Relaxed structures from a DFT study of Ga on C's site in SiC (P63mc); 4H polytype, hexagonal (h) C site

They can include metastable forms, forms that only their symmetry keeps from distorting, and reference structures, such as a clean host or a free molecule. Many lattices were held, and may come from another functional.

A supercell with the defect (35 C, 1 Ga and 36 Si atoms, charge +1, net moment 2 μB), relaxed in r2SCAN:
72
Lattice="9.228 0 0 4.614 7.9917 0 0 0 10.0714" pbc="T T T"
Si 4.615 2.664 0.008
Si 3.078 5.325 0.008
Si 6.152 5.325 0.008
Si 9.229 5.327 0.001
Si 7.691 7.99 0.001
Si 10.767 7.99 0.001
C 1.584 2.689 1.796
C 7.646 2.688 1.796
C 4.615 7.938 1.796
C 3.075 -0.001 1.893
C 6.155 -0.001 1.893
C 4.615 2.663 1.889
C 3.077 5.326 1.889
C 6.153 5.326 1.889
C 9.229 5.324 1.893
Si 9.229 1.774 2.179
Si 3.073 1.781 2.496
Si 6.157 1.781 2.496
Si 4.615 4.438 2.509
Si 7.687 4.431 2.496
Si 10.771 4.432 2.496
Si 6.145 7.102 2.496
Si 9.229 7.102 2.518
Si 12.313 7.102 2.496
Ga 9.229 1.774 4.332
C 3.104 1.77 4.403
C 6.125 1.77 4.403
C 4.615 4.438 4.409
C 7.681 4.464 4.403
C 10.778 4.464 4.403
C 6.17 7.08 4.403
C 9.229 7.102 4.41
C 12.288 7.081 4.403
Si 4.615 2.669 5.039
Si 3.083 5.323 5.039
Si 6.147 5.323 5.039
Si 9.229 5.333 5.04
Si 7.697 7.986 5.04
Si 10.761 7.987 5.04
Si 1.773 2.797 5.179
Si 7.457 2.797 5.18
Si 4.615 7.72 5.18
C 4.615 2.662 6.92
C 3.078 5.326 6.92
C 6.153 5.326 6.92
C 9.229 5.329 6.919
C 7.693 7.989 6.919
C 10.765 7.989 6.919
C 1.571 2.681 6.999
C 7.659 2.681 6.999
C 4.615 7.953 6.999
Si 1.555 0.877 7.566
Si 4.615 0.886 7.56
Si 7.675 0.877 7.566
Si 3.109 3.568 7.591
Si 6.121 3.569 7.591
Si 9.229 3.568 7.566
Si 4.615 6.177 7.591
Si 7.692 6.214 7.56
Si 10.767 6.215 7.56
C 1.544 0.883 9.439
C 7.686 0.883 9.439
C 3.103 3.565 9.445
C 6.127 3.565 9.445
C 9.229 3.556 9.439
C 4.615 6.184 9.445
C 4.615 0.888 9.45
C 7.689 6.213 9.45
C 10.769 6.213 9.45
Si 1.565 2.677 10.014
Si 7.665 2.677 10.015
Si 4.615 7.96 10.015

A supercell with the defect (127 C, 1 Ga and 128 Si atoms, charge +1, net moment 2 μB), relaxed in r2SCAN:
256
Lattice="12.304 0 0 6.152 10.6556 0 0 0 20.1428" pbc="T T T"
C 1.581 2.688 1.789
C 10.719 2.69 1.787
C 6.152 10.599 1.785
C 3.071 0.002 1.888
C 6.151 0 1.887
C 9.232 0.002 1.888
C 4.616 2.666 1.878
C 7.686 2.666 1.878
C 3.079 5.327 1.878
C 6.151 5.327 1.881
C 9.223 5.327 1.879
C 12.303 5.322 1.889
C 4.614 7.986 1.878
C 7.688 7.986 1.878
C 10.765 7.99 1.887
C 13.842 7.991 1.887
Si 12.301 1.771 2.18
Si 3.075 1.785 2.493
Si 6.152 1.778 2.505
Si 9.228 1.785 2.492
Si 4.616 4.441 2.508
Si 7.688 4.441 2.508
Si 10.759 4.435 2.494
Si 13.849 4.434 2.494
Si 6.152 7.101 2.508
Si 9.227 7.103 2.508
Si 12.304 7.103 2.514
Si 15.381 7.102 2.506
Si 7.682 9.763 2.493
Si 10.765 9.768 2.514
Si 13.843 9.768 2.514
Si 16.926 9.762 2.491
Ga 12.306 1.78 4.341
C 3.12 1.777 4.408
C 6.154 1.773 4.407
C 9.188 1.778 4.407
C 4.621 4.445 4.411
C 7.688 4.445 4.411
C 10.745 4.476 4.408
C 13.865 4.478 4.408
C 6.155 7.101 4.411
C 9.232 7.107 4.408
C 12.305 7.105 4.412
C 15.378 7.108 4.407
C 7.71 9.733 4.407
C 16.899 9.733 4.406
C 10.767 9.769 4.412
C 13.843 9.769 4.412
Si 4.648 2.675 5.046
Si 7.657 2.677 5.045
Si 6.154 5.329 5.041
Si 12.304 5.336 5.044
Si 3.102 5.353 5.045
Si 9.207 5.355 5.042
Si 4.607 7.958 5.044
Si 7.703 7.96 5.042
Si 10.768 7.993 5.037
Si 13.84 7.994 5.038
Si 9.235 10.652 5.044
Si 12.304 10.653 5.038
Si 15.374 10.652 5.044
Si 1.778 2.804 5.189
Si 10.523 2.807 5.186
Si 6.154 10.372 5.183
C 3.076 0.001 6.928
C 6.152 0.001 6.925
C 9.229 0.001 6.927
C 4.619 2.668 6.934
C 7.687 2.668 6.934
C 3.082 5.33 6.934
C 6.153 5.329 6.931
C 9.224 5.33 6.932
C 12.305 5.328 6.928
C 4.616 7.988 6.933
C 7.69 7.988 6.932
C 10.766 7.992 6.924
C 13.843 7.992 6.924
C 1.574 2.686 7.015
C 10.733 2.685 7.011
C 6.153 10.619 7.008
Si 1.552 0.881 7.588
Si 4.617 0.888 7.565
Si 7.686 0.888 7.564
Si 10.753 0.881 7.587
Si 3.109 3.571 7.617
Si 6.152 3.554 7.572
Si 9.195 3.572 7.615
Si 12.304 3.568 7.588
Si 4.616 6.215 7.572
Si 7.688 6.215 7.57
Si 10.764 6.219 7.565
Si 13.844 6.219 7.565
Si 6.152 8.842 7.613
Si 9.23 8.876 7.564
Si 12.303 8.879 7.559
Si 15.378 8.876 7.564
C 12.302 8.878 9.449
C 1.538 0.886 9.467
C 4.612 0.888 9.454
C 7.688 0.888 9.453
C 10.763 0.886 9.466
C 3.088 3.559 9.486
C 6.151 3.551 9.459
C 9.213 3.559 9.485
C 12.302 3.553 9.468
C 4.613 6.214 9.459
C 7.688 6.214 9.458
C 10.763 6.214 9.454
C 13.841 6.214 9.454
C 6.151 8.864 9.483
C 9.225 8.878 9.454
C 15.379 8.878 9.453
Si 1.541 2.666 10.09
Si 4.62 2.662 10.093
Si 7.683 2.662 10.092
Si 10.762 2.665 10.09
Si 6.152 5.328 10.085
Si 9.225 5.334 10.092
Si 12.303 5.331 10.085
Si 15.382 5.334 10.093
Si 7.694 7.986 10.092
Si 10.766 7.992 10.078
Si 13.84 7.992 10.078
Si 16.913 7.986 10.092
Si 6.151 10.652 10.09
Si 9.231 10.653 10.085
Si 12.303 10.654 10.078
Si 15.376 10.653 10.084
C 0 -0.001 11.967
C 3.078 -0.001 11.964
C 6.152 -0.001 11.961
C 9.226 -0.001 11.964
C 1.539 2.665 11.968
C 4.617 2.662 11.97
C 7.687 2.662 11.97
C 10.765 2.664 11.968
C 6.152 5.328 11.965
C 9.228 5.331 11.97
C 12.304 5.33 11.965
C 15.38 5.332 11.97
C 7.693 7.99 11.969
C 10.767 7.992 11.96
C 13.841 7.992 11.96
C 16.915 7.991 11.969
Si 3.078 1.776 12.596
Si 6.153 1.773 12.598
Si 9.228 1.776 12.596
Si 12.305 1.777 12.595
Si 4.615 4.441 12.597
Si 7.691 4.441 12.597
Si 10.767 4.442 12.595
Si 13.843 4.442 12.596
Si 6.153 7.104 12.596
Si 9.232 7.107 12.598
Si 12.305 7.107 12.594
Si 15.378 7.107 12.598
Si 7.692 9.768 12.595
Si 10.769 9.767 12.594
Si 13.841 9.767 12.594
Si 16.917 9.768 12.595
C 3.079 1.777 14.483
C 6.154 1.774 14.483
C 9.229 1.777 14.483
C 12.306 1.778 14.482
C 4.616 4.442 14.485
C 7.692 4.442 14.484
C 10.769 4.443 14.482
C 13.844 4.443 14.483
C 6.154 7.106 14.484
C 9.233 7.107 14.483
C 12.306 7.107 14.483
C 15.379 7.107 14.483
C 7.693 9.769 14.482
C 10.77 9.768 14.483
C 13.842 9.768 14.483
C 16.919 9.769 14.482
Si 0.001 0 15.1
Si 3.079 0 15.103
Si 6.153 -0.001 15.107
Si 9.227 0 15.103
Si 1.54 2.665 15.1
Si 4.617 2.663 15.102
Si 7.689 2.663 15.102
Si 10.766 2.665 15.1
Si 6.153 5.329 15.105
Si 9.23 5.331 15.102
Si 12.305 5.331 15.103
Si 15.38 5.331 15.102
Si 7.694 7.992 15.102
Si 10.768 7.993 15.107
Si 13.842 7.993 15.107
Si 16.916 7.992 15.102
C 1.541 2.665 16.983
C 4.618 2.661 16.984
C 7.686 2.661 16.984
C 10.763 2.665 16.982
C 6.152 5.328 16.99
C 9.228 5.332 16.984
C 12.304 5.332 16.987
C 15.38 5.332 16.984
C 7.694 7.989 16.984
C 10.767 7.992 16.994
C 13.841 7.992 16.994
C 16.914 7.989 16.984
C 6.152 10.652 16.982
C 9.232 10.653 16.986
C 12.304 10.654 16.994
C 15.376 10.653 16.986
Si 1.541 0.885 17.602
Si 4.614 0.887 17.618
Si 7.689 0.887 17.618
Si 10.762 0.885 17.602
Si 3.084 3.556 17.599
Si 6.151 3.551 17.615
Si 9.218 3.557 17.599
Si 12.303 3.555 17.602
Si 4.613 6.215 17.615
Si 7.689 6.215 17.615
Si 10.765 6.215 17.618
Si 13.841 6.215 17.618
Si 6.151 8.867 17.598
Si 9.228 8.878 17.618
Si 12.303 8.879 17.623
Si 15.379 8.878 17.618
C 1.539 0.883 19.49
C 4.612 0.886 19.515
C 7.687 0.886 19.515
C 10.76 0.884 19.49
C 3.093 3.561 19.48
C 6.149 3.55 19.51
C 9.205 3.561 19.479
C 12.302 3.554 19.491
C 4.612 6.213 19.51
C 7.687 6.213 19.51
C 10.763 6.213 19.515
C 13.84 6.213 19.515
C 6.15 8.853 19.478
C 9.225 8.877 19.515
C 12.301 8.877 19.519
C 15.378 8.877 19.515
Si 3.073 0 20.13
Si 9.228 0 20.13
Si 1.562 2.677 20.069
Si 4.615 2.666 20.126
Si 7.686 2.666 20.125
Si 10.738 2.678 20.068
Si 3.079 5.327 20.126
Si 6.151 5.326 20.13
Si 9.223 5.327 20.126
Si 12.302 5.324 20.131
Si 4.614 7.986 20.125
Si 7.687 7.986 20.126
Si 10.764 7.99 20.137
Si 13.841 7.99 20.137
Si 6.151 10.623 20.067
Si 12.302 10.654 20.137

A supercell with the defect (35 C, 1 Ga and 36 Si atoms, charge +1, net moment 2 μB), relaxed in HSE06 with r2SCAN's correction to the forces for the k-mesh:
72
Lattice="9.2062 0 0 4.6031 7.9728 0 0 0 10.0483" pbc="T T T"
Si 4.6 2.657 0.011
Si 3.066 5.312 0.011
Si 6.133 5.312 0.011
Si 9.203 5.313 0.003
Si 7.669 7.97 0.003
Si 10.737 7.97 0.003
C 1.581 2.684 1.79
C 7.625 2.684 1.79
C 4.603 7.918 1.79
C 3.067 0 1.891
C 6.139 0 1.891
C 4.603 2.657 1.888
C 3.069 5.314 1.888
C 6.137 5.314 1.888
C 9.206 5.312 1.891
Si 9.21 1.774 2.16
Si 3.067 1.78 2.492
Si 6.145 1.78 2.492
Si 4.606 4.431 2.505
Si 7.671 4.424 2.492
Si 10.747 4.424 2.492
Si 6.132 7.089 2.492
Si 9.209 7.089 2.514
Si 12.286 7.089 2.492
Ga 9.211 1.777 4.315
C 3.1 1.773 4.393
C 6.118 1.773 4.394
C 4.609 4.435 4.4
C 7.668 4.46 4.394
C 10.755 4.46 4.393
C 6.16 7.072 4.394
C 9.212 7.093 4.402
C 12.264 7.073 4.394
Si 3.077 0 5.03
Si 6.134 0 5.03
Si 4.606 2.667 5.027
Si 3.076 5.315 5.027
Si 6.135 5.315 5.027
Si 9.209 5.325 5.03
Si 1.777 2.799 5.174
Si 7.434 2.8 5.176
Si 4.606 7.698 5.176
C 4.603 2.657 6.904
C 3.069 5.315 6.904
C 6.138 5.315 6.905
C 9.207 5.318 6.905
C 7.674 7.971 6.905
C 10.739 7.971 6.905
C 1.566 2.676 6.988
C 7.64 2.676 6.989
C 4.603 7.935 6.989
Si 4.601 0.883 7.544
Si 7.67 6.199 7.544
Si 10.738 6.199 7.544
Si 1.548 0.874 7.551
Si 7.654 0.874 7.551
Si 3.099 3.56 7.576
Si 6.102 3.56 7.576
Si 9.204 3.559 7.551
Si 4.601 6.16 7.576
C 1.533 0.877 9.419
C 4.597 0.883 9.43
C 7.66 0.877 9.419
C 9.2 3.545 9.419
C 3.09 3.554 9.425
C 6.103 3.554 9.425
C 4.596 6.163 9.425
C 7.663 6.195 9.43
C 10.736 6.195 9.43
Si 1.559 2.671 9.989
Si 7.641 2.671 9.99
Si 4.6 7.939 9.99

A supercell with the defect (35 C, 1 Ga and 36 Si atoms, charge +1, net moment 2 μB), relaxed in PBEsol with r2SCAN's correction to the forces for the k-mesh:
72
Lattice="9.2371 0 0 4.6185 7.9995 0 0 0 10.0796" pbc="T T T"
Si 4.614 2.665 0.01
Si 6.153 5.33 0.011
Si 9.233 5.331 0.003
Si 12.312 5.33 0.011
Si 7.694 7.997 0.003
Si 10.772 7.997 0.003
C 1.584 2.692 1.803
C 7.65 2.693 1.8
C 4.619 7.945 1.802
C 3.077 0 1.896
C 6.16 0 1.896
C 4.618 2.665 1.894
C 3.078 5.331 1.894
C 6.157 5.332 1.893
C 9.237 5.33 1.896
Si 9.237 1.78 2.172
Si 3.077 1.784 2.501
Si 6.164 1.785 2.501
Si 4.621 4.445 2.512
Si 7.696 4.44 2.501
Si 10.782 4.439 2.501
Si 6.154 7.112 2.501
Si 9.24 7.112 2.522
Si 12.325 7.112 2.502
Ga 9.241 1.781 4.34
C 3.113 1.777 4.405
C 6.137 1.779 4.405
C 4.625 4.45 4.412
C 7.696 4.481 4.405
C 10.792 4.478 4.406
C 6.187 7.092 4.405
C 9.245 7.118 4.415
C 12.305 7.095 4.406
Si 6.157 0.001 5.045
Si 4.622 2.677 5.043
Si 3.089 5.333 5.044
Si 6.154 5.332 5.044
Si 9.241 5.345 5.045
Si 7.708 7.998 5.045
Si 1.784 2.809 5.185
Si 7.463 2.813 5.184
Si 4.627 7.726 5.184
C 4.618 2.665 6.926
C 3.079 5.333 6.926
C 6.159 5.332 6.926
C 9.238 5.336 6.926
C 7.7 7.998 6.926
C 10.775 7.998 6.926
C 1.569 2.683 7.009
C 7.667 2.684 7.009
C 4.62 7.963 7.01
Si 1.553 0.876 7.573
Si 4.616 0.885 7.567
Si 7.681 0.877 7.573
Si 3.109 3.571 7.598
Si 6.122 3.572 7.598
Si 9.234 3.571 7.573
Si 4.616 6.181 7.597
Si 7.696 6.219 7.567
Si 10.774 6.22 7.567
C 1.538 0.88 9.45
C 7.686 0.88 9.449
C 9.229 3.556 9.449
C 4.612 0.885 9.46
C 3.098 3.566 9.455
C 6.122 3.566 9.455
C 4.611 6.185 9.456
C 7.689 6.215 9.46
C 10.771 6.215 9.46
Si 1.561 2.679 10.023
Si 7.666 2.679 10.021
Si 4.615 7.967 10.023
